Relaxed structures: Zn0.3125Cd0.6875Se/Cd0.875Mg0.125S0.625Se0.375 on InP(001)

Each layer is strained to the substrate's lattice, and an alloy is one quasirandom cell.

A superlattice of the two layers (Cd35Mg4S15Se33Zn9), relaxed in r2SCAN:
96
Lattice="8.3226 0 0 0 8.3226 0 0 0 36.2218" pbc="T T T"
Cd 4.228 4.15 0.628
Zn 4.217 0.029 0.671
Zn 8.278 0.083 0.732
Zn 8.268 4.075 0.693
Se 2.1 0.016 1.966
Se 1.994 4.152 2.022
Se 6.232 0.101 2.149
Se 6.338 4.053 2.218
Cd 2.092 2.065 3.621
Cd 2.066 6.265 3.588
Zn 6.261 2.055 3.656
Cd 6.257 6.26 3.689
Se 4.269 2.081 5.116
Se 8.24 2.067 5.12
Se 4.12 6.236 5.245
Se 0.042 6.233 5.268
Cd 0.022 0.041 6.801
Cd 4.134 0.042 6.804
Cd 0.026 4.098 6.814
Cd 4.138 4.112 6.814
Se 6.248 0.001 8.369
Se 6.245 4.158 8.393
Se 2.067 0.11 8.47
Se 2.08 4.031 8.495
Zn 2.056 2.055 9.977
Cd 6.276 2.068 9.989
Cd 2.057 6.243 9.973
Cd 6.276 6.252 9.978
Se 4.056 1.979 11.413
Se 0.114 2.089 11.516
Se 4.174 6.337 11.55
Se 8.319 6.228 11.646
Zn 0.018 0.035 12.917
Zn 4.16 0.04 12.916
Zn 0.025 4.121 12.961
Cd 4.17 4.111 12.963
Se 2.087 0.01 14.263
Se 6.251 0.135 14.283
Se 6.368 4.042 14.433
Se 1.98 4.162 14.416
Cd 6.268 6.3 15.828
Zn 6.273 2.041 15.869
Cd 2.062 6.302 15.943
Cd 2.048 2.032 15.956
Se 4.297 2.036 17.345
Se 8.18 2.014 17.423
Se 4.2 6.286 17.473
Se 8.288 6.299 17.526
Cd 4.231 4.118 18.96
Cd 8.248 4.131 19.001
Cd 4.215 0.046 19.105
Cd 8.263 0.025 19.184
S 2.1 0.036 20.543
Se 2.092 4.125 20.505
S 6.212 0.024 20.712
Se 6.222 4.143 20.692
Cd 2.132 6.285 22.022
Cd 2.077 2.037 22.121
Mg 6.234 2.022 22.14
Mg 6.17 6.306 22.068
S 4.208 2.067 23.524
S 8.266 2.065 23.524
S 4.202 6.258 23.516
Se 8.278 6.256 23.525
Cd 4.163 0 25.014
Cd 4.169 4.164 24.98
Cd 8.317 0.058 25.09
Cd 8.316 4.101 25.058
S 2.103 0.026 26.51
S 6.215 0.024 26.523
S 2.106 4.138 26.493
S 6.215 4.14 26.512
Cd 2.087 6.239 27.945
Cd 6.229 6.242 27.948
Cd 2.147 2.086 28.022
Cd 6.174 2.083 28.022
S 4.163 2.061 29.577
Se 8.319 2.075 29.558
Se 4.16 6.266 29.579
Se 8.318 6.26 29.552
Cd 4.18 4.103 31.082
Cd 8.293 4.172 31.15
Cd 8.309 0.003 31.194
Cd 4.173 0.065 31.17
S 2.082 0.018 32.635
S 6.241 0.025 32.694
Se 2.097 4.158 32.701
Se 6.213 4.147 32.774
Mg 6.187 6.345 34.099
Cd 2.049 2.004 34.224
Mg 6.261 1.986 34.164
Cd 2.109 6.333 34.202
S 4.237 1.944 35.538
S 8.24 2.06 35.64
S 4.252 6.391 35.585
Se 8.223 6.261 35.668
